Relaxed crystal structures

SmBiS3 (Pnma), relaxed in r2SCAN:
{"group": "Pnma", "cell": {"a": 11.027, "b": 4.048, "c": 10.899}, "sites": [["Sm", "4c", 0.0098, 0.25, 0.1716], ["Bi", "4c", 0.1717, 0.25, 0.5342], ["S", "4c", 0.1151, 0.25, 0.9384], ["S", "4c", 0.2767, 0.25, 0.1944], ["S", "4c", 0.4536, 0.25, 0.8647]]}

BiInSeS2 (Pnma), relaxed in r2SCAN:
{"group": "Pnma", "cell": {"a": 9.536, "b": 3.991, "c": 13.769}, "sites": [["In", "4c", 0.1549, 0.25, 0.0448], ["Bi", "4c", 0.4816, 0.75, 0.1419], ["Se", "4c", -0.0034, 0.75, 0.1194], ["S", "4c", 0.3389, 0.75, 0.9782], ["S", "4c", 0.3127, 0.25, 0.197]]}

BiZnO2Cl (P21/m), relaxed in r2SCAN:
{"group": "P2_1/m", "cell": {"a": 6.334, "b": 4.138, "c": 7.114, "beta": 92.68}, "sites": [["Bi", "2e", 0.1989, 0.25, 0.1255], ["Zn", "2e", 0.093, 0.25, 0.6329], ["O", "2e", 0.0093, 0.25, 0.3632], ["O", "2e", 0.9515, 0.25, 0.8888], ["Cl", "2e", 0.447, 0.25, 0.7195]]}
